Relaxed structures from a DFT study of Ti on Zr's site in HfZrO4 (P-1)

They can include metastable forms and reference structures, such as a clean host or a free molecule. Learned potentials proposed many of the starting structures, and made any amorphous part.

A periodic cell (Hf12O48TiZr11), relaxed in r2SCAN:
72
Lattice="-6.0065 5.1987 -5.2178 -6.0416 -5.2094 -5.2139 -3.3502 0.0228 10.493" pbc="T T T"
O -8.619 -0.85 -6.975
Ti -10.172 0.272 -6.729
Hf -7.38 -2.381 -6.294
Hf -7.345 2.806 -6.311
O -9.103 1.657 -6.04
O -10.893 -1.202 -5.373
O -6.278 -3.919 -5.083
O -11.378 1.296 -5.08
O -6.263 1.277 -5.099
O -8.111 -1.739 -4.405
O -8.11 3.45 -4.434
Hf -9.832 -2.806 -4.117
Hf -9.831 2.379 -4.105
Zr -12.031 -0.205 -3.695
Zr -6.918 -0.225 -3.684
O -8.642 0.883 -3.403
O -10.467 -1.351 -2.712
O -5.341 -1.376 -2.712
O -5.32 3.843 -2.734
O -10.949 1.362 -2.454
O -5.816 1.354 -2.479
O -5.785 -3.896 -2.434
O -12.777 -0.876 -1.766
O -7.638 -0.886 -1.769
O -2.525 -0.904 -1.8
O -7.647 4.311 -1.797
Zr -14.497 0.233 -1.469
Zr -9.348 0.232 -1.478
Zr -4.241 0.224 -1.505
Hf -6.452 -2.415 -1.061
Hf -6.419 2.859 -1.085
O -8.188 -3.469 -0.762
O -3.04 1.739 -0.8
O -8.159 1.752 -0.773
O -10.035 -1.271 -0.079
O -4.901 -1.272 -0.096
O -5.357 1.302 0.137
O -10.491 1.288 0.17
O -7.228 -1.73 0.836
O -7.182 3.485 0.814
O -12.36 -1.719 0.856
Hf -8.95 -2.805 1.126
Hf -8.908 2.401 1.114
Zr -6.031 -0.215 1.542
Zr -0.883 -0.23 1.535
Zr -11.177 -0.202 1.578
O -7.767 -4.302 1.84
O -7.758 0.89 1.838
O -2.615 0.903 1.815
O -12.91 0.876 1.934
O -4.451 -1.352 2.516
O -9.558 3.855 2.538
O -9.631 -1.34 2.554
O -10.08 -3.833 2.788
O -10.071 1.366 2.782
O -4.934 1.367 2.757
O -6.763 -0.882 3.465
Zr -3.351 0.239 3.724
Zr -8.478 0.243 3.761
Hf -5.582 -2.38 4.181
Hf -5.565 2.838 4.163
O -7.281 -3.486 4.508
O -7.284 1.755 4.465
O -4.014 -1.266 5.138
O -9.135 3.938 5.146
O -9.141 -1.261 5.162
O -4.475 1.293 5.376
O -6.333 -1.738 6.082
Hf -8.059 -2.813 6.389
Hf -8.038 2.412 6.369
Zr -5.139 -0.21 6.782
O -6.865 0.893 7.068

A periodic cell (Hf12O48TiZr11, charge +2), relaxed in r2SCAN:
72
Lattice="-6.0065 5.1987 -5.2178 -6.0416 -5.2094 -5.2139 -3.3502 0.0228 10.493" pbc="T T T"
O -8.677 -0.868 -6.987
O -9.25 1.676 -6.905
Ti -10.38 0.008 -6.727
Hf -7.413 -2.394 -6.286
O -10.93 -1.265 -5.366
O -6.306 -3.907 -5.09
O -11.162 1.248 -5.135
O -6.276 1.285 -5.117
O -8.175 3.343 -4.547
O -8.13 -1.742 -4.4
Hf -9.838 -2.833 -4.097
Hf -4.785 -2.754 -4.11
Hf -9.895 2.45 -3.972
Zr -12.036 -0.217 -3.665
Zr -6.96 -0.203 -3.683
O -8.679 0.892 -3.437
O -10.477 -1.352 -2.708
O -5.363 -1.346 -2.688
O -5.271 3.907 -2.713
O -5.794 -3.941 -2.495
O -5.825 1.379 -2.497
O -10.976 1.364 -2.413
O -7.672 4.236 -1.869
O -12.797 -0.919 -1.793
O -7.654 -0.911 -1.777
O -2.492 -0.861 -1.792
Zr -9.365 0.205 -1.478
Zr -4.238 0.223 -1.496
Zr -14.483 0.246 -1.444
Hf -6.431 -2.415 -1.071
Hf -6.475 2.797 -1.072
O -8.169 1.714 -0.758
O -3.056 1.734 -0.774
O -8.113 -3.548 -0.727
O -10.019 -1.29 -0.069
O -4.876 -1.3 -0.074
O -5.372 1.28 0.143
O -10.477 1.266 0.196
O -7.203 -1.74 0.804
O -12.401 -1.617 0.844
O -7.21 3.515 0.793
Hf -8.918 -2.819 1.131
Hf -8.903 2.395 1.126
Zr -0.939 -0.242 1.496
Zr -11.096 -0.235 1.587
Zr -6.047 -0.217 1.555
O -2.632 0.865 1.812
O -7.699 -4.244 1.916
O -7.728 0.904 1.868
O -12.672 1.198 2.182
O -9.54 3.864 2.546
O -9.632 -1.335 2.561
O -4.472 -1.338 2.578
O -10.047 -3.824 2.793
O -10.021 1.363 2.779
O -4.919 1.358 2.781
O -6.812 -0.96 3.446
Zr -8.457 0.238 3.78
Zr -3.342 0.225 3.753
Hf -10.624 2.863 4.109
Hf -5.56 2.838 4.174
Hf -5.604 -2.387 4.252
O -7.253 1.727 4.515
O -7.216 -3.614 4.704
O -9.157 -1.273 5.179
O -4.028 -1.28 5.164
O -9.152 3.945 5.159
O -4.445 1.304 5.388
O -6.396 -1.65 6.073
Hf -8.029 2.404 6.363
Zr -5.141 -0.182 6.791
O -6.843 0.949 7.105

A periodic cell (Hf12O48TiZr11, charge -2, atomic moments summing to 1.7 μB), relaxed in r2SCAN:
72
Lattice="-6.0065 5.1987 -5.2178 -6.0416 -5.2094 -5.2139 -3.3502 0.0228 10.493" pbc="T T T"
O -8.513 -0.882 -6.991
Ti -10.304 0.219 -6.76
Hf -7.378 -2.366 -6.306
Hf -7.393 2.795 -6.279
O -9.068 1.769 -6.009
O -10.922 -1.326 -5.254
O -6.268 -3.937 -5.13
O -6.249 1.27 -5.087
O -11.45 1.32 -5.05
O -8.091 -1.77 -4.376
O -8.085 3.462 -4.388
Hf -9.797 2.345 -4.163
Hf -9.844 -2.8 -4.117
Zr -12.016 -0.21 -3.699
Zr -6.911 -0.238 -3.681
O -8.63 0.863 -3.383
O -10.444 -1.352 -2.668
O -5.311 -1.353 -2.714
O -5.329 3.807 -2.719
O -5.934 -3.82 -2.539
O -5.817 1.344 -2.468
O -10.936 1.342 -2.446
O -12.772 -0.873 -1.764
O -7.616 -0.876 -1.755
O -2.491 -0.845 -1.789
O -7.635 4.335 -1.769
Zr -14.509 0.23 -1.475
Zr -9.342 0.226 -1.459
Zr -4.237 0.225 -1.496
Hf -6.429 -2.434 -1.071
Hf -6.41 2.867 -1.061
O -8.21 -3.447 -0.784
O -3.051 1.749 -0.804
O -8.157 1.753 -0.767
O -10.041 -1.265 -0.059
O -4.894 -1.268 -0.098
O -5.369 1.267 0.139
O -10.489 1.294 0.167
O -7.231 -1.723 0.837
O -7.221 3.498 0.83
O -12.363 -1.733 0.853
Hf -8.943 -2.801 1.119
Hf -8.918 2.4 1.121
Zr -6.022 -0.23 1.537
Zr -0.851 -0.205 1.546
Zr -11.212 -0.197 1.629
O -7.775 -4.311 1.83
O -12.91 0.893 1.847
O -7.749 0.892 1.838
O -2.654 0.852 1.791
O -4.453 -1.364 2.51
O -9.551 -1.341 2.545
O -9.559 3.871 2.521
O -10.087 -3.823 2.763
O -10.05 1.38 2.784
O -4.946 1.375 2.754
O -6.745 -0.866 3.471
Zr -3.343 0.234 3.708
Zr -8.483 0.239 3.759
Hf -5.575 -2.385 4.173
Hf -5.565 2.841 4.178
O -7.294 -3.456 4.455
O -7.281 1.753 4.458
O -4.011 -1.263 5.128
O -9.131 -1.259 5.167
O -9.11 3.941 5.153
O -4.479 1.292 5.366
O -6.325 -1.729 6.074
Hf -8.059 -2.828 6.38
Hf -8.048 2.416 6.37
Zr -5.142 -0.206 6.775
O -6.87 0.892 7.061

A periodic cell (Hf12O48TiZr11, charge -1, atomic moments summing to 0.9 μB), relaxed in r2SCAN:
72
Lattice="-6.0065 5.1987 -5.2178 -6.0416 -5.2094 -5.2139 -3.3502 0.0228 10.493" pbc="T T T"
O -8.534 -0.882 -7.001
Ti -10.237 0.238 -6.762
Hf -7.376 -2.367 -6.304
Hf -7.381 2.795 -6.285
O -9.072 1.714 -5.999
O -10.898 -1.259 -5.304
O -6.268 -3.931 -5.11
O -11.4 1.302 -5.071
O -6.247 1.275 -5.088
O -8.095 -1.749 -4.389
O -8.095 3.461 -4.399
Hf -9.835 -2.795 -4.118
Hf -9.81 2.366 -4.131
Zr -12.023 -0.203 -3.694
Zr -6.913 -0.227 -3.68
O -8.634 0.876 -3.383
O -5.32 -1.355 -2.712
O -10.455 -1.346 -2.688
O -5.314 3.848 -2.721
O -5.871 -3.841 -2.502
O -5.813 1.364 -2.47
O -10.941 1.355 -2.446
O -12.773 -0.872 -1.762
O -7.624 -0.88 -1.761
O -2.506 -0.873 -1.792
O -7.633 4.33 -1.779
Zr -14.503 0.231 -1.469
Zr -9.343 0.234 -1.463
Zr -4.235 0.232 -1.498
Hf -6.44 -2.418 -1.065
Hf -6.41 2.87 -1.065
O -8.193 -3.456 -0.774
O -3.039 1.741 -0.796
O -8.153 1.756 -0.766
O -10.033 -1.265 -0.067
O -4.894 -1.264 -0.097
O -5.361 1.292 0.141
O -10.488 1.295 0.174
O -7.222 -1.724 0.838
O -7.199 3.496 0.827
O -12.355 -1.723 0.852
Hf -8.94 -2.801 1.122
Hf -8.912 2.404 1.122
Zr -6.024 -0.217 1.542
Zr -0.865 -0.203 1.54
Zr -11.188 -0.205 1.608
O -7.768 -4.306 1.836
O -7.748 0.898 1.841
O -2.632 0.881 1.806
O -12.925 0.872 1.884
O -4.449 -1.35 2.515
O -9.568 -1.337 2.544
O -9.558 3.868 2.53
O -10.081 -3.826 2.774
O -10.055 1.376 2.787
O -4.936 1.376 2.757
O -6.748 -0.868 3.471
Zr -3.345 0.241 3.72
Zr -8.474 0.245 3.761
Hf -5.577 -2.379 4.18
Hf -5.56 2.844 4.172
O -7.288 -3.465 4.477
O -7.278 1.756 4.465
O -4.009 -1.261 5.135
O -9.133 -1.256 5.166
O -9.124 3.942 5.157
O -4.471 1.295 5.372
O -6.325 -1.735 6.085
Hf -8.06 -2.816 6.38
Hf -8.037 2.422 6.371
Zr -5.137 -0.205 6.778
O -6.864 0.899 7.068

A periodic cell (Hf24O96TiZr23), relaxed in r2SCAN:
144
Lattice="4.2063 -10.4216 -5.2528 -4.2767 -10.3946 5.2606 -6.9153 -0.0147 -10.4522" pbc="T T T"
Zr -3.576 -10.658 -14.16
O -2.442 -9.115 -12.925
O -4.336 -11.312 -12.267
O -4.301 -6.105 -12.262
Ti -0.838 -10.157 -12.01
Hf -3.117 -12.782 -11.572
Hf -3.119 -7.637 -11.555
O -4.858 -13.886 -11.272
O -4.853 -8.691 -11.264
O -6.731 -16.907 -10.56
O -6.717 -11.702 -10.569
O -1.546 -11.631 -10.644
O -6.7 -6.499 -10.568
O -6.68 -1.294 -10.572
O -2.037 -9.135 -10.359
O -3.877 -12.162 -9.665
O -3.882 -6.967 -9.653
O -3.918 -17.382 -9.639
Hf -5.608 -13.234 -9.38
Hf -0.498 -8.052 -9.383
Hf -5.606 -8.035 -9.366
Hf -5.593 -2.824 -9.362
Hf -5.644 -18.449 -9.337
Zr -2.694 -10.634 -8.975
Zr -7.86 -15.844 -8.921
Zr -2.729 -15.848 -8.946
Zr -7.842 -10.643 -8.926
Zr -7.823 -5.439 -8.927
Zr -2.697 -5.444 -8.949
O -4.456 -14.755 -8.66
O -4.438 -9.548 -8.664
O 0.693 -9.544 -8.678
O -4.423 -4.343 -8.662
O -6.253 -11.778 -7.956
O -1.126 -11.776 -7.984
O -1.113 -6.582 -7.974
O -6.22 -1.372 -7.959
O -6.282 -16.991 -7.946
O -6.241 -6.573 -7.95
O -6.757 -14.268 -7.715
O -1.638 -14.268 -7.735
O -6.744 -9.065 -7.711
O -1.615 -9.064 -7.735
O -6.727 -3.862 -7.719
O -3.462 -16.519 -7.027
O -8.563 -11.293 -7.007
O -3.428 -11.294 -7.033
O 1.699 -11.299 -7.046
O -8.549 -6.098 -7.003
O -3.414 -6.089 -7.024
Zr -0.028 -10.197 -6.76
Zr -5.183 -15.399 -6.736
Zr -5.156 -10.201 -6.743
Zr -5.147 -4.99 -6.744
Hf -2.284 -18.016 -6.325
Hf -7.396 -12.806 -6.302
Hf -2.271 -12.805 -6.323
Hf -7.38 -7.607 -6.294
Hf -2.249 -7.601 -6.316
O -4.038 -19.162 -6.058
O -9.114 -13.875 -6.009
O -3.989 -13.884 -6.028
O -9.084 -8.701 -5.974
O -3.972 -8.675 -6.029
O 1.167 -8.681 -6.049
O -3.951 -3.468 -6.039
O -0.726 -16.908 -5.356
O -0.7 -11.698 -5.355
O -0.681 -6.486 -5.351
O -5.838 -16.896 -5.329
O -5.83 -11.695 -5.329
O -5.816 -6.485 -5.33
O -6.309 -14.338 -5.097
O -1.176 -14.346 -5.117
O -6.295 -9.139 -5.089
O -1.156 -9.138 -5.118
O -6.264 -3.914 -5.103
O -1.149 -3.923 -5.127
O -3.053 -17.378 -4.447
O -3.027 -12.152 -4.418
O 2.123 -12.155 -4.438
O -8.147 -12.146 -4.396
O -3.004 -6.949 -4.417
O 2.134 -6.947 -4.444
O -2.976 -1.746 -4.422
Hf 0.4 -13.231 -4.15
Hf -4.747 -13.225 -4.128
Hf -4.722 -8.026 -4.13
Hf 0.418 -8.028 -4.149
Hf -4.703 -2.804 -4.143
Zr -1.849 -15.849 -3.714
Zr -6.974 -10.628 -3.679
Zr -1.825 -10.637 -3.711
Zr -1.807 -5.426 -3.711
O -3.578 -14.746 -3.43
O 1.567 -14.747 -3.443
O -3.56 -9.54 -3.423
O 1.597 -9.526 -3.435
O -3.541 -4.324 -3.43
O -8.7 -9.548 -3.327
O -0.258 -16.973 -2.736
O -5.419 -11.757 -2.702
O -0.242 -11.769 -2.738
O -5.357 -6.567 -2.711
O -0.221 -6.564 -2.736
O -0.753 -19.464 -2.487
O -0.743 -14.263 -2.5
O -5.878 -14.249 -2.475
O -5.867 -9.053 -2.472
O -0.726 -9.056 -2.501
O -0.704 -3.852 -2.504
O -2.567 -16.495 -1.797
O -2.55 -11.288 -1.791
O -2.529 -6.077 -1.792
O -7.759 -11.247 -1.741
Zr -4.296 -15.386 -1.504
Zr 0.853 -15.385 -1.518
Zr -4.273 -10.183 -1.5
Zr 0.863 -10.185 -1.528
Zr -4.257 -4.976 -1.507
Zr 0.888 -4.987 -1.526
Hf -1.389 -17.998 -1.077
Hf -6.528 -12.78 -1.058
Hf -1.373 -12.8 -1.084
Hf -1.357 -7.591 -1.085
Hf -1.336 -2.389 -1.084
O -3.095 -13.874 -0.794
O -3.079 -8.667 -0.794
O -3.059 -3.462 -0.797
O -4.94 -11.678 -0.096
O -0.293 -19.53 0.14
O -0.273 -14.328 0.116
O -5.403 -9.122 0.139
O -0.265 -9.127 0.117
O -0.245 -3.925 0.115
O -2.126 -12.143 0.815
O -2.109 -6.939 0.814
Hf -3.846 -13.216 1.106
Hf -3.826 -8.013 1.107
Zr -6.063 -10.62 1.55
O -2.675 -14.73 1.811
O -2.655 -9.521 1.819
O -4.477 -11.754 2.522
Zr -3.377 -10.178 3.739

A periodic cell (Hf24O96TiZr23, charge +2), relaxed in r2SCAN:
144
Lattice="4.2063 -10.4216 -5.2528 -4.2767 -10.3946 5.2606 -6.9153 -0.0147 -10.4522" pbc="T T T"
Zr -3.627 -10.644 -14.186
O -2.435 -9.152 -12.979
O -4.33 -11.333 -12.287
O -4.311 -6.131 -12.254
Ti -1.038 -10.422 -11.998
Hf -3.193 -12.838 -11.553
Hf -3.105 -7.643 -11.565
O -4.88 -13.926 -11.249
O -4.802 -8.735 -11.243
O -6.741 -16.926 -10.561
O -6.719 -11.711 -10.564
O -1.597 -11.687 -10.638
O -6.696 -6.509 -10.56
O -6.697 -1.292 -10.555
O -1.832 -9.183 -10.416
O -3.982 -17.311 -9.676
O -3.903 -12.166 -9.659
O -3.852 -6.99 -9.655
Hf -5.714 -18.373 -9.363
Hf -5.641 -13.241 -9.359
Hf -5.6 -8.035 -9.359
Hf -5.598 -2.825 -9.376
Hf -0.559 -7.981 -9.265
Zr -2.751 -15.837 -8.95
Zr -2.713 -10.647 -8.952
Zr -7.895 -15.833 -8.911
Zr -7.845 -10.645 -8.922
Zr -7.836 -5.454 -8.929
Zr -2.724 -5.424 -8.941
O 0.655 -9.539 -8.739
O -4.426 -4.321 -8.652
O -4.466 -14.736 -8.638
O -4.418 -9.539 -8.65
O -1.141 -11.776 -7.995
O -6.307 -16.977 -7.933
O -6.261 -11.77 -7.943
O -6.247 -6.562 -7.948
O -1.144 -6.566 -7.931
O -6.164 -1.302 -7.936
O -6.773 -14.26 -7.706
O -1.633 -14.27 -7.733
O -6.734 -9.062 -7.699
O -1.644 -9.057 -7.719
O -6.739 -3.828 -7.727
O 1.682 -11.295 -7.057
O -3.443 -16.495 -7.036
O -8.594 -11.334 -7.038
O -3.432 -11.303 -7.036
O -8.598 -6.17 -7.034
O -3.439 -6.087 -7.021
O -4.178 -19.154 -6.916
Zr -0.044 -10.212 -6.765
Zr -5.182 -15.396 -6.73
Zr -5.159 -10.202 -6.737
Zr -5.168 -4.999 -6.738
Hf -2.207 -17.985 -6.404
Hf -7.4 -12.795 -6.299
Hf -2.274 -12.816 -6.32
Hf -7.39 -7.616 -6.271
Hf -2.271 -7.594 -6.285
O 1.148 -8.693 -6.059
O -9.1 -13.887 -5.968
O -3.993 -13.889 -6.019
O -3.975 -8.681 -6.018
O -3.964 -3.482 -6.022
O -9.014 -8.838 -5.801
O -0.739 -16.912 -5.369
O -0.707 -11.706 -5.361
O -5.824 -16.919 -5.315
O -5.825 -11.71 -5.314
O -5.838 -6.506 -5.327
O -0.685 -6.478 -5.338
O -1.184 -14.361 -5.116
O -6.319 -14.341 -5.088
O -6.283 -9.161 -5.068
O -1.161 -9.139 -5.115
O -6.28 -3.926 -5.101
O -1.157 -3.912 -5.115
O -3.114 -17.476 -4.569
O 2.111 -6.931 -4.468
O -3.028 -12.168 -4.414
O 2.102 -12.154 -4.445
O -8.196 -12.038 -4.4
O -3.006 -6.944 -4.41
O -2.997 -1.746 -4.42
Hf -4.735 -13.248 -4.131
Hf 0.387 -13.244 -4.145
Hf -4.703 -8.04 -4.131
Hf 0.4 -8.024 -4.15
Hf -4.701 -2.838 -4.124
Zr -1.88 -15.877 -3.739
Zr -6.888 -10.662 -3.667
Zr -1.816 -10.649 -3.712
Zr -1.795 -5.425 -3.699
O -3.599 -14.789 -3.445
O 1.568 -14.738 -3.424
O -3.542 -9.552 -3.419
O 1.593 -9.515 -3.433
O -3.533 -4.327 -3.418
O -8.456 -9.217 -3.058
O -0.289 -16.981 -2.748
O -5.433 -11.766 -2.694
O -0.235 -11.785 -2.732
O -5.35 -6.568 -2.72
O -0.218 -6.567 -2.726
O -0.759 -19.475 -2.496
O -5.876 -14.25 -2.463
O -0.771 -14.293 -2.51
O -5.811 -9.067 -2.477
O -0.72 -9.067 -2.493
O -0.709 -3.853 -2.494
O -2.617 -16.546 -1.855
O -2.55 -11.314 -1.802
O -2.533 -6.093 -1.795
O -7.819 -11.265 -1.74
Zr -4.3 -15.375 -1.484
Zr 0.826 -15.405 -1.536
Zr -4.242 -10.194 -1.485
Zr 0.862 -10.193 -1.517
Zr -4.243 -4.967 -1.504
Zr 0.88 -4.989 -1.51
Hf -1.423 -18.014 -1.093
Hf -1.372 -12.81 -1.085
Hf -1.351 -7.594 -1.082
Hf -1.349 -2.387 -1.084
Hf -6.546 -12.797 -1.035
O -3.091 -13.893 -0.783
O -3.065 -8.693 -0.768
O -3.063 -3.464 -0.791
O -4.956 -11.678 -0.091
O -0.317 -19.518 0.122
O -0.29 -14.343 0.119
O -5.424 -9.114 0.12
O -0.245 -9.127 0.122
O -0.246 -3.928 0.116
O -2.147 -12.117 0.796
O -2.131 -6.92 0.79
Hf -3.854 -13.204 1.114
Hf -3.829 -8.021 1.111
Zr -6.081 -10.612 1.545
O -2.677 -14.708 1.841
O -2.623 -9.466 1.88
O -4.488 -11.75 2.528
Zr -3.382 -10.189 3.746

A periodic cell (Hf24O96TiZr23, charge -2, atomic moments summing to 1.7 μB), relaxed in r2SCAN:
144
Lattice="4.2063 -10.4216 -5.2528 -4.2767 -10.3946 5.2606 -6.9153 -0.0147 -10.4522" pbc="T T T"
Zr -3.559 -10.647 -14.147
O -2.604 -9.048 -13.032
O -4.34 -11.309 -12.256
O -4.297 -6.111 -12.26
Ti -0.968 -10.208 -12.022
Hf -3.1 -7.658 -11.563
Hf -3.116 -12.782 -11.546
O -4.864 -13.888 -11.259
O -4.868 -8.683 -11.266
O -6.738 -16.901 -10.557
O -6.725 -11.702 -10.56
O -6.702 -6.501 -10.56
O -6.673 -1.299 -10.566
O -1.584 -11.758 -10.528
O -2.111 -9.107 -10.327
O -3.926 -12.143 -9.656
O -3.897 -6.955 -9.652
O -3.922 -17.37 -9.643
Hf -5.616 -13.235 -9.367
Hf -0.466 -8.082 -9.433
Hf -5.596 -8.044 -9.364
Hf -5.649 -18.467 -9.335
Hf -5.596 -2.837 -9.348
Zr -2.68 -10.641 -8.973
Zr -7.85 -15.857 -8.908
Zr -2.73 -15.857 -8.94
Zr -7.841 -10.645 -8.918
Zr -2.687 -5.46 -8.948
Zr -7.817 -5.443 -8.913
O -4.456 -14.745 -8.653
O -4.445 -9.555 -8.655
O 0.711 -9.558 -8.659
O -4.418 -4.35 -8.654
O -1.104 -6.587 -7.975
O -6.253 -16.968 -7.94
O -6.261 -11.778 -7.943
O -1.106 -11.778 -7.944
O -6.24 -6.587 -7.944
O -6.244 -1.418 -7.949
O -6.764 -14.264 -7.705
O -1.633 -14.264 -7.727
O -6.75 -9.072 -7.704
O -1.6 -9.082 -7.727
O -6.728 -3.882 -7.7
O -3.435 -16.471 -7.009
O -8.567 -11.294 -7
O -3.426 -11.296 -7.026
O 1.712 -11.301 -7.034
O -8.544 -6.095 -6.998
O -3.411 -6.103 -7.023
Zr -0.021 -10.201 -6.75
Zr -5.177 -15.398 -6.73
Zr -5.157 -10.204 -6.731
Zr -5.143 -4.995 -6.733
Hf -2.324 -18.032 -6.297
Hf -7.395 -12.801 -6.285
Hf -2.263 -12.801 -6.315
Hf -7.377 -7.612 -6.284
Hf -2.236 -7.612 -6.327
O -3.997 -19.052 -6.01
O -9.115 -13.884 -6.007
O -3.985 -13.871 -6.023
O -9.101 -8.675 -6.01
O -3.958 -8.685 -6.026
O 1.169 -8.675 -6.047
O -3.946 -3.489 -6.023
O -0.675 -6.502 -5.352
O -5.84 -16.889 -5.326
O -0.703 -16.901 -5.338
O -5.834 -11.694 -5.318
O -0.689 -11.699 -5.338
O -5.801 -6.5 -5.329
O -6.306 -14.339 -5.091
O -1.169 -14.34 -5.112
O -6.286 -9.136 -5.089
O -1.15 -9.142 -5.113
O -6.271 -3.951 -5.093
O -1.126 -3.951 -5.113
O -3.025 -17.352 -4.394
O -8.158 -12.161 -4.397
O -3.013 -12.152 -4.412
O 2.123 -12.163 -4.435
O -2.993 -6.96 -4.419
O 2.139 -6.959 -4.434
O -2.963 -1.771 -4.399
Hf -4.744 -13.22 -4.122
Hf 0.413 -13.23 -4.145
Hf -4.723 -8.032 -4.123
Hf 0.422 -8.037 -4.144
Hf -4.711 -2.808 -4.133
Zr -1.832 -15.843 -3.703
Zr -1.816 -10.64 -3.701
Zr -1.807 -5.436 -3.707
Zr -7.009 -10.627 -3.628
O 1.57 -14.752 -3.437
O -3.564 -14.734 -3.418
O 1.563 -9.561 -3.45
O -8.702 -9.529 -3.411
O -3.542 -9.538 -3.419
O -3.534 -4.348 -3.421
O -0.247 -16.976 -2.722
O -5.342 -11.766 -2.707
O -0.24 -11.777 -2.727
O -5.349 -6.56 -2.72
O -0.216 -6.572 -2.732
O -0.755 -19.463 -2.498
O -5.875 -14.255 -2.473
O -0.731 -14.262 -2.488
O -0.732 -9.056 -2.492
O -5.847 -9.046 -2.474
O -0.699 -3.857 -2.491
O -2.552 -16.483 -1.776
O -7.659 -11.293 -1.756
O -2.538 -11.285 -1.778
O -2.522 -6.087 -1.782
Zr -4.296 -15.395 -1.504
Zr 0.859 -15.386 -1.506
Zr -4.281 -10.187 -1.502
Zr 0.867 -10.19 -1.525
Zr -4.26 -4.991 -1.504
Zr 0.896 -4.997 -1.519
Hf -1.382 -18.002 -1.075
Hf -6.526 -12.769 -1.067
Hf -1.371 -12.802 -1.076
Hf -1.353 -7.596 -1.076
Hf -1.333 -2.392 -1.069
O -3.091 -13.875 -0.79
O -3.073 -8.671 -0.79
O -3.056 -3.47 -0.793
O -4.926 -11.69 -0.086
O -0.302 -19.541 0.098
O -0.281 -14.333 0.128
O -5.388 -9.133 0.146
O -0.269 -9.131 0.125
O -0.244 -3.931 0.126
O -2.125 -12.151 0.826
O -2.102 -6.947 0.826
Hf -3.849 -13.229 1.112
Hf -3.831 -8.013 1.107
Zr -6.062 -10.633 1.549
O -2.671 -14.737 1.819
O -2.659 -9.531 1.814
O -4.472 -11.762 2.528
Zr -3.383 -10.175 3.74
